Relaxed surfaces of RuAl (Pm-3m)

Miller indices refer to the conventional cell with roughly a = 3.0 Å. A slab's termination, or an adsorbate's site, needn't be the most stable one. Unless it was free, the lattice is the bulk crystal's, which may come from another functional.

A (110) slab with F added as an adsorbate (Al20FRu20), relaxed in r2SCAN with the first 24 atoms held:
41
Lattice="5.9646 4.2176 0 -5.9646 4.2176 0 0 0 22.8553" pbc="T T F"
Ru 0 0 5.976
Al -1.491 2.109 5.997
Al 1.491 2.109 5.997
Ru -2.982 4.218 5.976
Ru 0 4.218 5.976
Ru 2.982 4.218 5.976
Al -1.491 6.326 5.997
Al 1.491 6.326 5.997
Ru -2.982 2.109 8.088
Ru 0 2.109 8.088
Ru 2.982 2.109 8.088
Al -4.473 4.218 8.068
Al -1.491 4.218 8.068
Al 1.491 4.218 8.068
Al 4.473 4.218 8.068
Ru 0 6.326 8.088
Ru 0 0 10.178
Al -1.491 2.109 10.178
Al 1.491 2.109 10.178
Ru -2.982 4.218 10.178
Ru 0 4.218 10.178
Ru 2.982 4.218 10.178
Al -1.491 6.326 10.178
Al 1.491 6.326 10.178
Ru -0.004 2.114 12.258
Ru 2.987 2.114 12.258
Al -4.473 4.236 12.283
Al -1.504 4.229 12.275
Al 1.491 4.215 12.285
Al 4.487 4.229 12.275
Ru 0.02 6.334 12.299
Ru 2.962 6.334 12.299
Al -1.505 2.07 14.338
Al 1.491 2.147 14.338
Al -1.478 6.287 14.338
Ru 0.017 0.051 14.373
Ru -0.044 4.157 14.365
Ru 3.027 4.157 14.365
Ru -2.999 4.269 14.373
Al 1.491 6.149 14.409
F 1.491 7.206 15.824

A (110) slab with F added as an adsorbate (Al20FRu20), relaxed in r2SCAN with the first 24 atoms held:
41
Lattice="5.9646 4.2176 0 -5.9646 4.2176 0 0 0 22.8553" pbc="T T F"
Ru 0 0 5.976
Al -1.491 2.109 5.997
Al 1.491 2.109 5.997
Ru -2.982 4.218 5.976
Ru 0 4.218 5.976
Ru 2.982 4.218 5.976
Al -1.491 6.326 5.997
Al 1.491 6.326 5.997
Ru -2.982 2.109 8.088
Ru 0 2.109 8.088
Ru 2.982 2.109 8.088
Al -4.473 4.218 8.068
Al -1.491 4.218 8.068
Al 1.491 4.218 8.068
Al 4.473 4.218 8.068
Ru 0 6.326 8.088
Ru 0 0 10.178
Al -1.491 2.109 10.178
Al 1.491 2.109 10.178
Ru -2.982 4.218 10.178
Ru 0 4.218 10.178
Ru 2.982 4.218 10.178
Al -1.491 6.326 10.178
Al 1.491 6.326 10.178
Ru -2.971 2.109 12.27
Ru 0 2.109 12.312
Ru 2.971 2.109 12.27
Al -4.468 4.212 12.272
Al -1.496 4.225 12.273
Al 1.496 4.225 12.273
Al 4.468 4.212 12.272
Ru 0 6.327 12.277
Ru 0 4.312 14.334
Ru 0 8.338 14.333
Al -1.471 2.108 14.401
Al 1.471 2.108 14.401
Ru -2.983 4.216 14.364
Ru 2.983 4.216 14.364
Al -1.532 6.324 14.353
Al 1.532 6.324 14.353
F 0.004 2.118 15.714
